Relaxed structures: F-43m BeTe(100) on Ibam SiS2(010)

2 cells of BeTe(100) on 1 of SiS2(010), with [001] along [001]; the film is strained by −1.2% and −2.1% in the plane and +1.4% along its normal. The learned potential PET-MAD placed the film on the substrate, for up to three pairs of terminations. DFT then relaxed up to 6 Å on each side of the interface, with the rest of the substrate held and the rest of the film rigid, and the same atoms of each slab alone.

The interface (14 Be, 16 S, 8 Si and 14 Te atoms), relaxed in r2SCAN+rVV10:
52
Lattice="5.5245 0 0 0 5.5796 0 0 0 50.4" pbc="T T F"
S 2.76 1.646 6.921
S 5.522 3.941 6.925
Si 1.379 2.792 8.075
Si 4.141 2.793 8.075
S 5.522 1.631 9.211
S 2.759 3.947 9.217
S 2.762 1.167 11.785
S 0 4.412 11.785
Si 1.381 0 12.913
Si 4.143 0 12.913
S 0 1.167 14.041
S 2.762 4.412 14.041
S 2.762 1.623 16.532
S 0 3.957 16.532
Si 1.381 2.79 17.66
Si 4.143 2.79 17.66
S 0 1.623 18.788
S 2.762 3.957 18.788
S 2.74 1.185 21.312
S 5.456 4.433 21.258
Si 1.358 5.547 22.374
Si 4.068 5.534 22.448
S 2.683 4.323 23.498
S 5.502 1.16 23.566
Be 0.689 0.264 25.474
Te 2.477 1.502 26.153
Te 5.042 4.041 26.174
Be 1.017 2.805 27.642
Be 3.734 5.565 27.615
Te 5.138 1.386 29.044
Te 2.374 4.194 29.069
Be 0.986 0.004 30.485
Be 3.759 2.786 30.476
Te 2.368 1.399 31.906
Te 5.131 4.188 31.906
Be 3.75 0.004 33.338
Be 0.987 2.793 33.338
Te 5.131 1.399 34.769
Te 2.368 4.188 34.769
Be 0.987 0.004 36.201
Be 3.75 2.793 36.201
Te 2.368 1.399 37.633
Te 5.131 4.188 37.633
Be 3.75 0.004 39.064
Be 0.987 2.793 39.064
Te 5.112 1.376 40.523
Te 2.378 4.198 40.465
Be 3.739 2.874 42.006
Be 1.068 5.572 42.01
Be 4.042 0.298 42.706
Te 2.302 1.537 43.452
Te 5.264 4.123 43.454

The strained slab of F-43m BeTe(100) alone (14 Be and 14 Te atoms), relaxed in r2SCAN+rVV10:
28
Lattice="5.5245 0 0 0 5.5796 0 0 0 30.72" pbc="T T F"
Te 2.418 1.559 6.681
Te 4.964 4.131 6.683
Be 0.662 0.32 7.314
Be 3.651 0.01 8.146
Be 0.97 2.879 8.147
Te 5.115 1.402 9.625
Te 2.331 4.214 9.663
Be 0.964 0.016 11.074
Be 3.709 2.824 11.065
Te 2.349 1.407 12.492
Te 5.112 4.197 12.492
Be 3.731 0.012 13.923
Be 0.968 2.802 13.923
Te 5.112 1.407 15.355
Te 2.349 4.197 15.355
Be 0.968 0.012 16.787
Be 3.731 2.802 16.787
Te 2.349 1.407 18.218
Te 5.112 4.197 18.218
Be 3.731 0.012 19.65
Be 0.968 2.802 19.65
Te 5.093 1.385 21.108
Te 2.359 4.206 21.05
Be 1.049 0.002 22.595
Be 3.72 2.883 22.592
Be 4.023 0.307 23.291
Te 2.283 1.545 24.038
Te 5.245 4.132 24.04

The interface (14 Be, 16 S, 8 Si and 14 Te atoms), relaxed in r2SCAN+rVV10:
52
Lattice="5.5245 0 0 0 5.5796 0 0 0 53.76" pbc="T T F"
S 2.76 1.646 6.904
S 5.522 3.941 6.907
Si 1.379 2.792 8.057
Si 4.141 2.793 8.057
S 5.522 1.631 9.194
S 2.759 3.947 9.199
S 2.762 1.167 11.768
S 0 4.412 11.768
Si 1.381 0 12.896
Si 4.143 0 12.896
S 0 1.167 14.024
S 2.762 4.412 14.024
S 2.762 1.623 16.514
S 0 3.957 16.514
Si 1.381 2.79 17.643
Si 4.143 2.79 17.643
S 0 1.623 18.771
S 2.762 3.957 18.771
S 0.011 4.404 21.302
S 2.772 1.155 21.361
Si 1.393 5.538 22.467
Si 4.153 5.539 22.466
S 2.773 4.353 23.574
S 0.011 1.065 23.658
Te 2.839 1.707 26.445
Be 3.855 0.671 28.197
Be 1.815 2.736 28.197
Te 0.073 1.703 29.5
Te 2.835 4.494 29.491
Be 1.437 0.289 30.945
Be 4.233 3.117 30.943
Te 2.836 1.703 32.354
Te 0.073 4.492 32.376
Be 4.216 0.308 33.789
Be 1.454 3.098 33.789
Te 0.073 1.703 35.22
Te 2.835 4.493 35.22
Be 1.454 0.308 36.652
Be 4.216 3.098 36.652
Te 2.835 1.703 38.083
Te 0.073 4.493 38.083
Be 4.216 0.308 39.515
Be 1.454 3.098 39.515
Te 0.073 1.703 40.947
Te 2.835 4.493 40.947
Be 1.472 0.285 42.372
Be 4.195 3.12 42.372
Te 2.834 1.702 43.81
Te 0.07 4.492 43.821
Be 4.592 0.688 45.095
Be 1.073 2.717 45.092
Te 0.061 1.711 46.866

The strained slab of F-43m BeTe(100) alone (14 Be and 14 Te atoms), relaxed in r2SCAN+rVV10:
28
Lattice="5.5245 0 0 0 5.5796 0 0 0 33.6" pbc="T T F"
Te 2.836 1.699 6.582
Be 3.851 0.676 8.34
Be 1.822 2.725 8.34
Te 0.074 1.701 9.644
Te 2.836 4.49 9.633
Be 1.437 0.286 11.087
Be 4.233 3.115 11.087
Te 2.835 1.701 12.495
Te 0.072 4.49 12.518
Be 4.215 0.305 13.93
Be 1.452 3.094 13.93
Te 0.071 1.699 15.362
Te 2.833 4.489 15.362
Be 1.452 0.305 16.793
Be 4.215 3.094 16.793
Te 2.833 1.699 18.225
Te 0.071 4.489 18.225
Be 4.215 0.305 19.656
Be 1.452 3.094 19.656
Te 0.071 1.699 21.088
Te 2.833 4.489 21.088
Be 1.47 0.282 22.514
Be 4.193 3.117 22.513
Te 2.832 1.699 23.951
Te 0.068 4.489 23.962
Be 4.59 0.685 25.236
Be 1.071 2.713 25.233
Te 0.059 1.708 27.007
